Relaxed structures: ScPt2Ga7

In ScPt2Ga7, one Ga atom in 21 (12-fold site) was replaced by Si or Sn. All runs used one cell of 30 atoms, in which the atoms and the lattice relaxed.

ScPt2Ga7 (Fmmm), relaxed in r2SCAN:
{"group": "Fmmm", "cell": {"a": 5.929, "b": 5.939, "c": 19.615}, "sites": [["Ga", "4b", 0, 0, 0.5], ["Ga", "8f", 0.25, 0.25, 0.25], ["Ga", "16j", 0.25, 0.25, 0.1008], ["Pt", "8i", 0, 0, 0.171], ["Sc", "4a", 0, 0, 0]]}

ScPt2Ga7 (Fmmm), relaxed in PBEsol:
{"group": "Fmmm", "cell": {"a": 5.9, "b": 5.912, "c": 19.57}, "sites": [["Ga", "4b", 0, 0, 0.5], ["Ga", "8f", 0.25, 0.25, 0.25], ["Ga", "16j", 0.25, 0.25, 0.1001], ["Pt", "8i", 0, 0, 0.1708], ["Sc", "4a", 0, 0, 0]]}

ScPt2Ga7 (Fmmm), relaxed in r2SCAN+rVV10:
{"group": "Fmmm", "cell": {"a": 5.901, "b": 5.913, "c": 19.569}, "sites": [["Ga", "4b", 0, 0, 0.5], ["Ga", "8f", 0.25, 0.25, 0.25], ["Ga", "16j", 0.25, 0.25, 0.1006], ["Pt", "8i", 0, 0, 0.1711], ["Sc", "4a", 0, 0, 0]]}

Si substituting for Ga (12-fold site) in ScPt2Ga7 (Fmmm), 1 in 21, relaxed in r2SCAN:
{"group": "Fmmm", "cell": {"a": 5.924, "b": 17.781, "c": 19.617}, "sites": [["Ga", "8f", 0.25, 0.25, 0.25], ["Ga", "8h", 0, 0.1669, 0], ["Ga", "16j", 0.25, 0.25, 0.1003], ["Ga", "16k", 0.25, 0.0833, 0.25], ["Ga", "32p", 0.2496, 0.0832, 0.399], ["Pt", "8i", 0, 0, 0.1708], ["Pt", "16m", 0, 0.1667, 0.329], ["Sc", "4a", 0, 0, 0], ["Sc", "8h", 0, 0.164, 0.5], ["Si", "4b", 0, 0, 0.5]]}

Si substituting for Ga (12-fold site) in ScPt2Ga7 (Fmmm), 1 in 21, relaxed in PBEsol:
{"group": "Fmmm", "cell": {"a": 5.898, "b": 17.7, "c": 19.561}, "sites": [["Ga", "8f", 0.25, 0.25, 0.25], ["Ga", "8h", 0, 0.167, 0.5], ["Ga", "16j", 0.25, 0.25, 0.0995], ["Ga", "16k", 0.25, 0.0833, 0.25], ["Ga", "32p", 0.2495, 0.0832, 0.1002], ["Pt", "8i", 0, 0, 0.3294], ["Pt", "16m", 0, 0.1667, 0.1707], ["Sc", "4b", 0, 0, 0.5], ["Sc", "8h", 0, 0.1639, 0], ["Si", "4a", 0, 0, 0]]}

Sn substituting for Ga (12-fold site) in ScPt2Ga7 (Fmmm), 1 in 21, relaxed in r2SCAN:
{"group": "Fmmm", "cell": {"a": 5.982, "b": 17.954, "c": 19.61}, "sites": [["Ga", "8f", 0.25, 0.25, 0.25], ["Ga", "8h", 0, 0.1672, 0.5], ["Ga", "16j", 0.25, 0.25, 0.1015], ["Ga", "16k", 0.25, 0.0834, 0.25], ["Ga", "32p", 0.2421, 0.0866, 0.3967], ["Pt", "8i", 0, 0, 0.3285], ["Pt", "16m", 0, 0.1671, 0.1716], ["Sc", "4b", 0, 0, 0.5], ["Sc", "8h", 0, 0.1688, 0], ["Sn", "4a", 0, 0, 0]]}

Sn substituting for Ga (12-fold site) in ScPt2Ga7 (Fmmm), 1 in 21, relaxed in PBEsol:
{"group": "Fmmm", "cell": {"a": 5.954, "b": 17.875, "c": 19.56}, "sites": [["Ga", "8f", 0.25, 0.25, 0.25], ["Ga", "8h", 0, 0.1672, 0], ["Ga", "16j", 0.25, 0.25, 0.1006], ["Ga", "16k", 0.25, 0.0835, 0.25], ["Ga", "32p", 0.242, 0.0865, 0.1026], ["Pt", "8i", 0, 0, 0.1713], ["Pt", "16m", 0, 0.1671, 0.3287], ["Sc", "4a", 0, 0, 0], ["Sc", "8h", 0, 0.1682, 0.5], ["Sn", "4b", 0, 0, 0.5]]}

Sn substituting for Ga (12-fold site) in ScPt2Ga7 (Fmmm), 1 in 21, relaxed in r2SCAN+rVV10:
{"group": "Fmmm", "cell": {"a": 5.953, "b": 17.868, "c": 19.565}, "sites": [["Ga", "8f", 0.25, 0.25, 0.25], ["Ga", "8h", 0, 0.1673, 0], ["Ga", "16j", 0.25, 0.25, 0.1012], ["Ga", "16k", 0.25, 0.0835, 0.25], ["Ga", "32p", 0.2419, 0.0866, 0.1031], ["Pt", "8i", 0, 0, 0.1716], ["Pt", "16m", 0, 0.1671, 0.3284], ["Sc", "4a", 0, 0, 0], ["Sc", "8h", 0, 0.1683, 0.5], ["Sn", "4b", 0, 0, 0.5]]}
